Relaxed structures from a DFT study of an adlayer of Cp on Al/Ir-terminated IrAl(110)

They can include metastable forms and reference structures, such as a clean host or a free molecule. Learned potentials proposed many of the starting structures, and made any amorphous part.

A slab (Al32C5H5Ir32), relaxed in rev-vdW-DF2 with the first 32 atoms held:
74
Lattice="10.4141 0 0 -3.4714 9.8185 0 0 0 25" pbc="T T F"
Ir 0.868 1.227 6
Al 3.471 1.227 6
Ir 6.075 1.227 6
Al 8.678 1.227 6
Al 0 3.682 6
Ir 2.603 3.682 6
Al 5.207 3.682 6
Ir 7.81 3.682 6
Ir -0.868 6.136 6
Al 1.736 6.136 6
Ir 4.339 6.136 6
Al 6.943 6.136 6
Al -1.736 8.591 6
Ir 0.868 8.591 6
Al 3.471 8.591 6
Ir 6.075 8.591 6
Al 0 0 8.126
Ir 2.603 0 8.126
Al 5.207 0 8.126
Ir 7.81 0 8.126
Ir -0.868 2.455 8.126
Al 1.736 2.455 8.126
Ir 4.339 2.455 8.126
Al 6.943 2.455 8.126
Al -1.736 4.909 8.126
Ir 0.868 4.909 8.126
Al 3.471 4.909 8.126
Ir 6.075 4.909 8.126
Ir -2.603 7.364 8.126
Al 0 7.364 8.126
Ir 2.603 7.364 8.126
Al 5.207 7.364 8.126
Ir 0.875 1.225 10.192
Ir 6.066 1.231 10.19
Al 8.685 1.23 10.243
Ir 2.608 3.676 10.192
Ir 7.781 3.695 10.208
Al 1.736 6.13 10.242
Ir 4.377 6.117 10.248
Ir -0.891 6.16 10.208
Ir 0.861 8.598 10.19
Ir 6.106 8.562 10.248
Al 3.471 1.228 10.255
Al 0.003 3.68 10.271
Al 5.202 3.669 10.303
Al 6.943 6.137 10.32
Al -1.725 8.6 10.303
Al 3.475 8.589 10.275
Ir 7.815 0.059 12.247
Ir 2.55 7.34 12.247
Ir 2.633 0.049 12.29
Ir 4.303 2.41 12.29
Ir 9.534 2.437 12.267
Ir 0.88 4.926 12.267
Al 0.027 0.021 12.444
Al -1.664 4.859 12.396
Al 3.46 4.876 12.444
Ir 6.119 4.91 12.422
Ir -2.589 7.322 12.422
Al 6.919 2.448 12.479
Al -0.001 7.389 12.479
Al 1.756 9.804 12.513
Al 1.707 2.475 12.553
Al 5.09 7.447 12.582
C 6.971 5.198 14.47
C 5.597 5.641 14.513
C 7.837 6.422 14.47
C 6.963 7.57 14.513
C 5.544 7.127 14.575
H 7.309 4.279 14.953
H 4.812 5.028 14.958
H -1.598 6.407 14.952
H 7.28 8.514 14.958
H 4.873 7.602 15.296

A slab (Al32C5H5Ir32), relaxed in rev-vdW-DF2 with the first 32 atoms held:
74
Lattice="10.4141 0 0 -3.4714 9.8185 0 0 0 25" pbc="T T F"
Ir 0.868 1.227 6
Al 3.471 1.227 6
Ir 6.075 1.227 6
Al 8.678 1.227 6
Al 0 3.682 6
Ir 2.603 3.682 6
Al 5.207 3.682 6
Ir 7.81 3.682 6
Ir -0.868 6.136 6
Al 1.736 6.136 6
Ir 4.339 6.136 6
Al 6.943 6.136 6
Al -1.736 8.591 6
Ir 0.868 8.591 6
Al 3.471 8.591 6
Ir 6.075 8.591 6
Al 0 0 8.126
Ir 2.603 0 8.126
Al 5.207 0 8.126
Ir 7.81 0 8.126
Ir -0.868 2.455 8.126
Al 1.736 2.455 8.126
Ir 4.339 2.455 8.126
Al 6.943 2.455 8.126
Al -1.736 4.909 8.126
Ir 0.868 4.909 8.126
Al 3.471 4.909 8.126
Ir 6.075 4.909 8.126
Ir -2.603 7.364 8.126
Al 0 7.364 8.126
Ir 2.603 7.364 8.126
Al 5.207 7.364 8.126
Ir 0.876 1.224 10.195
Ir 6.073 1.23 10.194
Al 8.684 1.224 10.249
Ir 2.608 3.677 10.195
Ir 7.778 3.7 10.215
Ir 4.373 6.111 10.23
Ir -0.89 6.162 10.204
Ir 0.868 8.594 10.194
Ir 6.103 8.568 10.214
Al 3.474 1.225 10.26
Al 0.003 3.68 10.277
Al 5.204 3.669 10.309
Al 1.735 6.134 10.253
Al 6.94 6.134 10.312
Al -1.723 8.607 10.301
Al 3.476 8.588 10.278
Ir 2.641 0.033 12.293
Ir 7.837 0.023 12.259
Ir 4.315 2.407 12.288
Ir 9.536 2.422 12.268
Ir 0.887 4.926 12.273
Ir 2.591 7.332 12.264
Al -1.661 4.854 12.398
Ir 6.119 4.921 12.446
Ir 7.805 7.327 12.392
Al 0.036 0.002 12.472
Al 6.928 2.428 12.486
Al 1.713 2.466 12.542
Al 3.467 4.873 12.455
Al 0.005 7.381 12.502
Al 5.152 7.418 12.532
Al 1.77 9.792 12.524
C 7.056 5.41 14.462
C 7.435 6.856 14.525
C 5.63 5.304 14.649
H 7.751 4.641 14.814
C 6.194 7.539 14.927
H 5.142 4.404 15.024
C 5.141 6.652 14.973
H -2.064 7.117 15.066
H 6.127 8.607 15.134
H 4.109 6.894 15.223

A slab (Al32C10H10Ir32), relaxed in rev-vdW-DF2 with the first 32 atoms held:
84
Lattice="10.4141 0 0 -3.4714 9.8185 0 0 0 25" pbc="T T F"
Ir 0.868 1.227 6
Al 3.471 1.227 6
Ir 6.075 1.227 6
Al 8.678 1.227 6
Al 0 3.682 6
Ir 2.603 3.682 6
Al 5.207 3.682 6
Ir 7.81 3.682 6
Ir -0.868 6.136 6
Al 1.736 6.136 6
Ir 4.339 6.136 6
Al 6.943 6.136 6
Al -1.736 8.591 6
Ir 0.868 8.591 6
Al 3.471 8.591 6
Ir 6.075 8.591 6
Al 0 0 8.126
Ir 2.603 0 8.126
Al 5.207 0 8.126
Ir 7.81 0 8.126
Ir -0.868 2.455 8.126
Al 1.736 2.455 8.126
Ir 4.339 2.455 8.126
Al 6.943 2.455 8.126
Al -1.736 4.909 8.126
Ir 0.868 4.909 8.126
Al 3.471 4.909 8.126
Ir 6.075 4.909 8.126
Ir -2.603 7.364 8.126
Al 0 7.364 8.126
Ir 2.603 7.364 8.126
Al 5.207 7.364 8.126
Al 3.478 1.236 10.222
Ir 6.104 1.204 10.202
Ir 0.818 1.251 10.241
Ir 2.571 3.702 10.202
Ir 7.843 3.662 10.202
Ir -0.818 6.113 10.241
Al 6.936 6.128 10.222
Ir 4.31 6.16 10.202
Ir 0.907 8.552 10.24
Ir 6.036 8.63 10.24
Al 8.678 1.228 10.31
Al 0 3.682 10.306
Al 5.207 3.682 10.255
Al 1.736 6.136 10.31
Al -1.736 8.591 10.264
Al 3.471 8.591 10.306
Ir 2.648 0.063 12.211
Ir 7.766 7.301 12.211
Ir 4.331 2.443 12.255
Ir 6.083 4.921 12.255
Al 5.206 0.014 12.419
Ir 7.798 0.056 12.428
Ir 9.489 2.449 12.428
Al 1.749 2.458 12.418
Al 6.866 2.509 12.402
Ir 0.925 4.915 12.428
Al 3.548 4.855 12.402
Al 8.665 4.906 12.418
Ir 2.616 7.308 12.428
Al 5.208 7.35 12.419
Al -0.126 7.453 12.587
Al -3.345 9.729 12.587
C 7.769 0.95 14.468
C -0.403 1.735 14.496
C 8.634 2.176 14.468
C 1.78 5.188 14.468
C 0.403 5.629 14.496
C 2.645 6.414 14.468
C 1.767 7.562 14.496
C 5.176 9.62 14.496
C 10.072 0.245 14.563
C 0.342 7.12 14.563
H 6.791 0.97 14.955
H 0.383 2.342 14.951
H 8.286 3.091 14.954
H 2.127 4.273 14.954
H -0.384 5.023 14.95
H 3.623 6.394 14.955
H 2.074 8.507 14.95
H 4.87 8.675 14.95
H -0.305 7.576 15.319
H -3.166 9.607 15.318

A slab (Al32C10H10Ir32), relaxed in rev-vdW-DF2 with the first 32 atoms held:
84
Lattice="10.4141 0 0 -3.4714 9.8185 0 0 0 25" pbc="T T F"
Ir 0.868 1.227 6
Al 3.471 1.227 6
Ir 6.075 1.227 6
Al 8.678 1.227 6
Al 0 3.682 6
Ir 2.603 3.682 6
Al 5.207 3.682 6
Ir 7.81 3.682 6
Ir -0.868 6.136 6
Al 1.736 6.136 6
Ir 4.339 6.136 6
Al 6.943 6.136 6
Al -1.736 8.591 6
Ir 0.868 8.591 6
Al 3.471 8.591 6
Ir 6.075 8.591 6
Al 0 0 8.126
Ir 2.603 0 8.126
Al 5.207 0 8.126
Ir 7.81 0 8.126
Ir -0.868 2.455 8.126
Al 1.736 2.455 8.126
Ir 4.339 2.455 8.126
Al 6.943 2.455 8.126
Al -1.736 4.909 8.126
Ir 0.868 4.909 8.126
Al 3.471 4.909 8.126
Ir 6.075 4.909 8.126
Ir -2.603 7.364 8.126
Al 0 7.364 8.126
Ir 2.603 7.364 8.126
Al 5.207 7.364 8.126
Ir 0.904 1.191 10.242
Ir 6.041 1.248 10.198
Al 0.008 3.676 10.217
Ir 2.65 3.66 10.243
Ir 7.779 3.707 10.198
Ir 4.375 6.1 10.242
Ir -0.902 6.158 10.198
Ir 0.836 8.616 10.198
Al 3.479 8.585 10.217
Ir 6.121 8.569 10.243
Al 3.476 1.224 10.309
Al 8.687 1.221 10.263
Al 5.206 3.682 10.311
Al 1.744 6.131 10.263
Al 6.947 6.133 10.309
Al -1.737 8.591 10.311
Ir -0.854 2.514 12.232
Ir 0.816 4.876 12.231
Ir 2.618 7.423 12.232
Ir 4.287 9.786 12.231
Al 7.021 2.399 12.375
Al 1.732 2.457 12.41
Ir 4.393 2.463 12.429
Al -1.735 4.907 12.445
Ir 6.084 4.855 12.427
Al 0.078 7.308 12.375
Ir -2.549 7.372 12.429
Al 5.204 7.367 12.41
Ir -0.859 9.765 12.427
Al 1.737 9.817 12.445
Al 10.278 0.096 12.617
Al 3.336 5.005 12.617
C 1.783 0.181 14.499
C 5.272 2.721 14.465
C 3.897 3.167 14.5
C 6.136 3.945 14.464
C 5.254 5.091 14.499
C -1.669 7.63 14.464
C 7.369 8.076 14.5
C -0.806 8.855 14.464
C 3.834 4.652 14.574
C -3.108 9.56 14.574
H 5.616 1.8 14.943
H 7.119 3.932 14.942
H -1.325 6.71 14.942
H 0.176 8.842 14.942
H 2.082 1.116 14.967
H 3.119 2.573 14.974
H 5.553 6.026 14.968
H 6.592 7.481 14.974
H 10.133 0.196 15.334
H 3.19 5.106 15.333

A slab (Al32C10H10Ir32), relaxed in rev-vdW-DF2 with the first 32 atoms held:
84
Lattice="10.4141 0 0 -3.4714 9.8185 0 0 0 25" pbc="T T F"
Ir 0.868 1.227 6
Al 3.471 1.227 6
Ir 6.075 1.227 6
Al 8.678 1.227 6
Al 0 3.682 6
Ir 2.603 3.682 6
Al 5.207 3.682 6
Ir 7.81 3.682 6
Ir -0.868 6.136 6
Al 1.736 6.136 6
Ir 4.339 6.136 6
Al 6.943 6.136 6
Al -1.736 8.591 6
Ir 0.868 8.591 6
Al 3.471 8.591 6
Ir 6.075 8.591 6
Al 0 0 8.126
Ir 2.603 0 8.126
Al 5.207 0 8.126
Ir 7.81 0 8.126
Ir -0.868 2.455 8.126
Al 1.736 2.455 8.126
Ir 4.339 2.455 8.126
Al 6.943 2.455 8.126
Al -1.736 4.909 8.126
Ir 0.868 4.909 8.126
Al 3.471 4.909 8.126
Ir 6.075 4.909 8.126
Ir -2.603 7.364 8.126
Al 0 7.364 8.126
Ir 2.603 7.364 8.126
Al 5.207 7.364 8.126
Al 3.478 1.232 10.231
Ir 6.103 1.202 10.198
Ir 0.823 1.257 10.222
Ir 2.572 3.702 10.205
Ir 7.846 3.657 10.213
Ir -0.827 6.116 10.245
Al 6.938 6.132 10.227
Ir 4.31 6.161 10.204
Ir 0.9 8.559 10.245
Ir 6.04 8.623 10.207
Al 8.681 1.231 10.299
Al -0.002 3.683 10.313
Al 5.208 3.681 10.263
Al 1.732 6.139 10.312
Al -1.736 8.592 10.265
Al 3.467 8.585 10.307
Ir 2.608 0.071 12.228
Ir 7.746 7.333 12.224
Ir 4.319 2.443 12.261
Ir 6.084 4.939 12.258
Al 5.202 0.021 12.436
Ir 7.812 0.058 12.391
Al 1.742 2.468 12.429
Al 6.859 2.513 12.407
Ir 0.907 4.924 12.425
Al 3.545 4.861 12.401
Al 8.657 4.916 12.43
Ir 2.605 7.314 12.43
Al 5.194 7.369 12.438
Ir 9.491 2.426 12.453
Al -3.418 9.761 12.5
Al -0.14 7.468 12.591
C 8.186 0.512 14.526
C 8.622 1.947 14.48
C 1.765 5.192 14.466
C 0.39 5.641 14.494
C 2.634 6.415 14.468
C 1.761 7.567 14.498
C -0.357 1.982 14.629
C 0.335 7.131 14.565
C 0.081 0.613 14.934
H 7.969 2.734 14.867
H -0.404 5.043 14.947
C 5.929 9.593 14.903
H 0.181 2.848 15.015
H 2.11 4.277 14.953
H 3.613 6.393 14.953
H 2.073 8.51 14.952
H 7.264 0.286 15.073
H 5.958 8.519 15.094
H 1.107 0.326 15.164
H -0.308 7.585 15.326

A slab (Al32C10H10Ir32), relaxed in rev-vdW-DF2 with the first 32 atoms held:
84
Lattice="10.4141 0 0 -3.4714 9.8185 0 0 0 25" pbc="T T F"
Ir 0.868 1.227 6
Al 3.471 1.227 6
Ir 6.075 1.227 6
Al 8.678 1.227 6
Al 0 3.682 6
Ir 2.603 3.682 6
Al 5.207 3.682 6
Ir 7.81 3.682 6
Ir -0.868 6.136 6
Al 1.736 6.136 6
Ir 4.339 6.136 6
Al 6.943 6.136 6
Al -1.736 8.591 6
Ir 0.868 8.591 6
Al 3.471 8.591 6
Ir 6.075 8.591 6
Al 0 0 8.126
Ir 2.603 0 8.126
Al 5.207 0 8.126
Ir 7.81 0 8.126
Ir -0.868 2.455 8.126
Al 1.736 2.455 8.126
Ir 4.339 2.455 8.126
Al 6.943 2.455 8.126
Al -1.736 4.909 8.126
Ir 0.868 4.909 8.126
Al 3.471 4.909 8.126
Ir 6.075 4.909 8.126
Ir -2.603 7.364 8.126
Al 0 7.364 8.126
Ir 2.603 7.364 8.126
Al 5.207 7.364 8.126
Al 3.47 1.228 10.246
Ir 6.072 1.225 10.184
Ir 0.836 1.255 10.24
Ir 2.567 3.703 10.24
Ir 7.8 3.669 10.223
Ir 4.376 6.115 10.24
Ir -0.858 6.151 10.223
Ir 0.87 8.594 10.184
Al 3.473 8.59 10.246
Ir 6.107 8.563 10.24
Al 8.671 1.223 10.264
Al -0.001 3.683 10.3
Al 5.205 3.673 10.266
Al 1.738 6.145 10.265
Al 6.944 6.135 10.3
Al -1.728 8.596 10.266
Ir 7.794 0.016 12.254
Ir 4.356 2.444 12.255
Al -1.735 4.909 12.303
Ir 2.583 7.374 12.254
Ir -0.853 9.806 12.255
Al 0.001 0.001 12.379
Al 6.918 2.423 12.446
Ir -0.873 2.496 12.419
Ir 0.827 4.9 12.42
Al 3.471 4.908 12.379
Ir 6.116 4.92 12.422
Ir 7.814 7.322 12.42
Al 0.022 7.398 12.446
Al 5.207 0 12.484
Al 1.825 2.391 12.547
Al 5.117 7.428 12.539
C 0.083 2.186 14.524
C -0.799 3.324 14.472
C 1.436 4.102 14.524
C 0.068 4.553 14.473
C 6.862 5.275 14.476
C 5.493 5.726 14.524
C 7.729 6.504 14.474
C 6.846 7.642 14.523
C 1.485 2.632 14.596
C 5.445 7.196 14.595
H -0.241 1.228 14.93
H 2.229 4.728 14.933
H 4.697 5.101 14.93
H 7.17 8.601 14.929
H 8.664 3.306 15.002
H 7.162 4.376 15.012
H -0.234 5.455 15.002
H -1.737 6.522 15.011
H 2.208 2.122 15.233
H 4.717 7.712 15.22

A slab (Al32C15H15Ir32), relaxed in rev-vdW-DF2 with the first 32 atoms held:
94
Lattice="10.4141 0 0 -3.4714 9.8185 0 0 0 25" pbc="T T F"
Ir 0.868 1.227 6
Al 3.471 1.227 6
Ir 6.075 1.227 6
Al 8.678 1.227 6
Al 0 3.682 6
Ir 2.603 3.682 6
Al 5.207 3.682 6
Ir 7.81 3.682 6
Ir -0.868 6.136 6
Al 1.736 6.136 6
Ir 4.339 6.136 6
Al 6.943 6.136 6
Al -1.736 8.591 6
Ir 0.868 8.591 6
Al 3.471 8.591 6
Ir 6.075 8.591 6
Al 0 0 8.126
Ir 2.603 0 8.126
Al 5.207 0 8.126
Ir 7.81 0 8.126
Ir -0.868 2.455 8.126
Al 1.736 2.455 8.126
Ir 4.339 2.455 8.126
Al 6.943 2.455 8.126
Al -1.736 4.909 8.126
Ir 0.868 4.909 8.126
Al 3.471 4.909 8.126
Ir 6.075 4.909 8.126
Ir -2.603 7.364 8.126
Al 0 7.364 8.126
Ir 2.603 7.364 8.126
Al 5.207 7.364 8.126
Al 3.477 1.238 10.245
Ir 6.115 1.188 10.231
Ir 0.827 1.263 10.244
Ir 2.546 3.71 10.239
Al 5.21 3.688 10.211
Ir 7.835 3.659 10.199
Ir -0.866 6.137 10.216
Ir 4.309 6.154 10.204
Al -1.74 8.589 10.242
Ir 0.917 8.571 10.231
Ir 6.08 8.589 10.223
Al 8.677 1.222 10.298
Al -0.006 3.685 10.303
Al 1.733 6.134 10.298
Al 6.935 6.131 10.291
Al 3.478 8.587 10.299
Ir 4.384 2.521 12.202
Ir -0.881 9.793 12.202
Ir 6.037 4.859 12.259
Al 10.401 0.008 12.414
Al 6.936 2.455 12.432
Ir 9.526 2.505 12.419
Ir 0.789 4.904 12.428
Al 3.469 4.909 12.43
Al 8.583 4.942 12.358
Al 5.273 7.298 12.399
Ir -2.592 7.409 12.412
Al 0.025 7.373 12.355
Ir 2.658 7.369 12.417
Ir 4.337 9.76 12.407
Al 5.105 0.108 12.584
Al 1.863 2.395 12.558
C 6.932 0.198 14.493
C -0.034 2.215 14.481
C 1.395 2.643 14.543
C -0.9 3.371 14.466
C 1.348 4.132 14.489
C -0.022 4.587 14.472
C 3.493 7.647 14.459
C 2.113 8.078 14.492
C 4.346 8.879 14.451
C -2.27 7.408 14.607
C 2.042 9.566 14.566
H -1.274 6.942 14.685
H 7.238 1.149 14.935
H -0.346 1.267 14.925
H 2.145 4.729 14.94
H 3.855 6.738 14.947
H 1.331 7.463 14.944
H 5.325 8.873 14.93
H 8.539 3.397 14.959
H -0.337 5.477 15.018
H -1.516 9.522 14.967
H 6.856 5.629 15.207
C -2.235 8.748 15.244
H 4.861 0.204 15.317
H 2.047 2.178 15.29
C 7.133 6.666 15.395
C 7.282 8.778 16.279
C 6.635 7.484 16.371
H -3.317 9.62 16.949
H 5.87 7.221 17.103

A slab (Al32C15H15Ir32), relaxed in rev-vdW-DF2 with the first 32 atoms held:
94
Lattice="10.4141 0 0 -3.4714 9.8185 0 0 0 25" pbc="T T F"
Ir 0.868 1.227 6
Al 3.471 1.227 6
Ir 6.075 1.227 6
Al 8.678 1.227 6
Al 0 3.682 6
Ir 2.603 3.682 6
Al 5.207 3.682 6
Ir 7.81 3.682 6
Ir -0.868 6.136 6
Al 1.736 6.136 6
Ir 4.339 6.136 6
Al 6.943 6.136 6
Al -1.736 8.591 6
Ir 0.868 8.591 6
Al 3.471 8.591 6
Ir 6.075 8.591 6
Al 0 0 8.126
Ir 2.603 0 8.126
Al 5.207 0 8.126
Ir 7.81 0 8.126
Ir -0.868 2.455 8.126
Al 1.736 2.455 8.126
Ir 4.339 2.455 8.126
Al 6.943 2.455 8.126
Al -1.736 4.909 8.126
Ir 0.868 4.909 8.126
Al 3.471 4.909 8.126
Ir 6.075 4.909 8.126
Ir -2.603 7.364 8.126
Al 0 7.364 8.126
Ir 2.603 7.364 8.126
Al 5.207 7.364 8.126
Ir 0.865 1.217 10.243
Ir 6.033 1.25 10.197
Ir 2.614 3.686 10.243
Ir 7.812 3.682 10.234
Ir -0.864 6.133 10.233
Ir 4.368 6.109 10.236
Ir 0.832 8.624 10.199
Al 3.476 8.586 10.209
Ir 6.112 8.572 10.238
Al 3.466 1.236 10.28
Al 8.673 1.199 10.265
Al -0.007 3.681 10.257
Al 5.2 3.686 10.278
Al 1.757 6.147 10.267
Al 6.96 6.128 10.285
Al -1.739 8.601 10.276
Ir 2.612 7.449 12.238
Ir 4.259 9.771 12.238
Al 1.76 2.439 12.328
Al 6.967 2.392 12.336
Ir 9.53 2.484 12.335
Ir 0.832 4.886 12.337
Al 0.066 7.354 12.337
Al 5.191 0.008 12.447
Ir 4.372 2.481 12.404
Ir 6.047 4.885 12.366
Ir -2.567 7.403 12.366
Al 5.188 7.377 12.416
Ir -0.887 9.809 12.394
Al 8.594 4.968 12.629
Al 3.381 5.052 12.628
Al 10.241 0.028 12.655
C 0.078 2.658 14.312
C 0.969 3.846 14.304
C 5.353 2.724 14.397
C 6.171 3.972 14.376
C 0.143 5.016 14.444
C 5.268 5.094 14.45
C -1.571 7.615 14.354
C -0.729 8.846 14.383
C 1.837 0.146 14.484
C 3.972 3.132 14.482
C 9.142 3.126 14.451
C 7.458 8.016 14.452
C -1.286 4.609 14.587
C 3.868 4.628 14.572
C -3.055 9.491 14.589
H 0.379 1.752 14.808
H 1.928 3.809 14.794
H -1.229 6.717 14.842
H 5.731 1.816 14.874
H 8.399 2.486 14.93
H 7.124 4.005 14.877
H 0.551 5.901 14.935
H 5.563 6.027 14.928
H 0.256 8.834 14.857
H 2.164 1.054 14.986
H 3.262 2.486 14.995
H 6.733 7.38 14.955
H 10.235 0.029 15.441
H 3.295 5.059 15.404
H 8.592 5.014 15.456

A slab (Al32C15H15Ir32), relaxed in rev-vdW-DF2 with the first 32 atoms held:
94
Lattice="10.4141 0 0 -3.4714 9.8185 0 0 0 25" pbc="T T F"
Ir 0.868 1.227 6
Al 3.471 1.227 6
Ir 6.075 1.227 6
Al 8.678 1.227 6
Al 0 3.682 6
Ir 2.603 3.682 6
Al 5.207 3.682 6
Ir 7.81 3.682 6
Ir -0.868 6.136 6
Al 1.736 6.136 6
Ir 4.339 6.136 6
Al 6.943 6.136 6
Al -1.736 8.591 6
Ir 0.868 8.591 6
Al 3.471 8.591 6
Ir 6.075 8.591 6
Al 0 0 8.126
Ir 2.603 0 8.126
Al 5.207 0 8.126
Ir 7.81 0 8.126
Ir -0.868 2.455 8.126
Al 1.736 2.455 8.126
Ir 4.339 2.455 8.126
Al 6.943 2.455 8.126
Al -1.736 4.909 8.126
Ir 0.868 4.909 8.126
Al 3.471 4.909 8.126
Ir 6.075 4.909 8.126
Ir -2.603 7.364 8.126
Al 0 7.364 8.126
Ir 2.603 7.364 8.126
Al 5.207 7.364 8.126
Al 3.465 1.228 10.24
Ir 6.106 1.2 10.233
Ir 0.82 1.259 10.229
Ir 2.565 3.707 10.21
Al 5.206 3.687 10.236
Ir 7.827 3.667 10.221
Ir -0.866 6.147 10.217
Ir 4.329 6.132 10.224
Ir 0.901 8.572 10.236
Ir 6.085 8.594 10.243
Al 8.679 1.228 10.286
Al 0.004 3.681 10.282
Al 1.742 6.14 10.293
Al 6.934 6.136 10.298
Al -1.745 8.583 10.257
Al 3.471 8.591 10.283
Ir 4.341 2.516 12.217
Ir -0.932 9.801 12.229
Al 8.668 4.934 12.292
Al 10.395 0.016 12.406
Al 6.919 2.473 12.37
Ir 0.822 4.891 12.391
Al 3.452 4.926 12.432
Ir 6.036 4.949 12.397
Al -0.003 7.379 12.376
Ir 2.633 7.41 12.416
Al 5.191 7.351 12.373
Ir 4.315 9.803 12.395
Al 5.07 0.09 12.501
Al 1.805 2.436 12.452
Ir -0.873 2.53 12.451
Ir 7.735 7.341 12.473
C 8 6.054 14.291
C 6.832 0.327 14.45
C 4.251 9.011 14.444
C -0.603 3.338 14.499
C 0.568 4.289 14.526
C 6.843 5.098 14.475
H -1.393 5.703 14.48
C 3.396 7.774 14.464
C 2.02 8.207 14.472
C 1.947 9.692 14.52
C -0.084 1.997 14.589
C 1.357 2.096 14.846
C 1.716 3.432 14.844
H 7.085 4.082 14.806
H 7.128 1.291 14.871
C 7.616 7.315 14.883
H 1.227 7.594 14.905
H 5.212 9.027 14.949
H 9.737 1.161 14.963
H 2.019 1.252 15.04
H 8.877 3.605 14.991
H 2.726 3.806 15.019
H 3.729 6.88 14.986
H 0.471 5.206 15.121
H -2.079 8.088 15.15
H 4.738 0.356 15.225
C 5.933 5.813 15.367
C 6.391 7.081 15.616
H 5.033 5.358 15.783
H 5.921 7.802 16.282

A slab (Al32C15H15Ir32), relaxed in rev-vdW-DF2 with the first 32 atoms held:
94
Lattice="10.4141 0 0 -3.4714 9.8185 0 0 0 25" pbc="T T F"
Ir 0.868 1.227 6
Al 3.471 1.227 6
Ir 6.075 1.227 6
Al 8.678 1.227 6
Al 0 3.682 6
Ir 2.603 3.682 6
Al 5.207 3.682 6
Ir 7.81 3.682 6
Ir -0.868 6.136 6
Al 1.736 6.136 6
Ir 4.339 6.136 6
Al 6.943 6.136 6
Al -1.736 8.591 6
Ir 0.868 8.591 6
Al 3.471 8.591 6
Ir 6.075 8.591 6
Al 0 0 8.126
Ir 2.603 0 8.126
Al 5.207 0 8.126
Ir 7.81 0 8.126
Ir -0.868 2.455 8.126
Al 1.736 2.455 8.126
Ir 4.339 2.455 8.126
Al 6.943 2.455 8.126
Al -1.736 4.909 8.126
Ir 0.868 4.909 8.126
Al 3.471 4.909 8.126
Ir 6.075 4.909 8.126
Ir -2.603 7.364 8.126
Al 0 7.364 8.126
Ir 2.603 7.364 8.126
Al 5.207 7.364 8.126
Ir 0.87 1.218 10.207
Ir 6.038 1.25 10.217
Ir 2.606 3.683 10.247
Ir 7.813 3.683 10.202
Ir -0.855 6.136 10.24
Ir 4.366 6.116 10.21
Ir 0.849 8.616 10.201
Al 3.473 8.579 10.239
Ir 6.114 8.56 10.226
Al 3.483 1.243 10.303
Al 8.663 1.193 10.267
Al 0.001 3.679 10.279
Al 5.204 3.683 10.287
Al 1.752 6.136 10.302
Al 6.961 6.146 10.295
Al -1.728 8.595 10.284
Al 1.773 2.404 12.346
Ir 9.517 2.457 12.327
Ir 2.629 7.405 12.279
Ir 4.302 9.749 12.266
Ir 2.588 0.004 12.37
Al 6.988 2.383 12.361
Ir 0.797 4.833 12.446
Ir 6.059 4.905 12.351
Al 8.61 4.909 12.418
Al 0.09 7.341 12.362
Ir -2.547 7.427 12.434
Al 10.349 0.027 12.454
Ir 4.382 2.539 12.468
Al 3.432 5.001 12.489
Al 5.208 7.359 12.479
Al 1.732 9.812 12.482
C 0.722 3.561 14.34
C 5.481 2.992 14.415
C -1.413 7.835 14.361
C -0.502 2.72 14.467
C 5.866 4.44 14.486
C -0.991 9.256 14.506
H 1.684 3.114 14.602
H -0.7 7.054 14.63
H 6.189 2.209 14.716
C 4.082 2.893 14.748
C 0.375 4.909 14.743
C 7.593 7.744 14.68
H -0.402 1.713 14.866
H 6.83 4.685 14.932
H 7.116 6.829 15.03
H -0.012 9.425 14.971
C 1.32 0.095 15.115
H 3.631 1.971 15.118
C 8.946 3.57 15.145
C 4.694 5.106 15.058
H 1.104 5.646 15.08
C 3.665 4.219 15.214
C 7.192 9.059 15.185
C -0.975 4.837 15.301
H 4.65 6.169 15.299
H 1.34 1.127 15.459
H 7.99 3.201 15.51
H 6.19 9.297 15.542
H 2.7 4.457 15.65
H -1.487 5.652 15.807
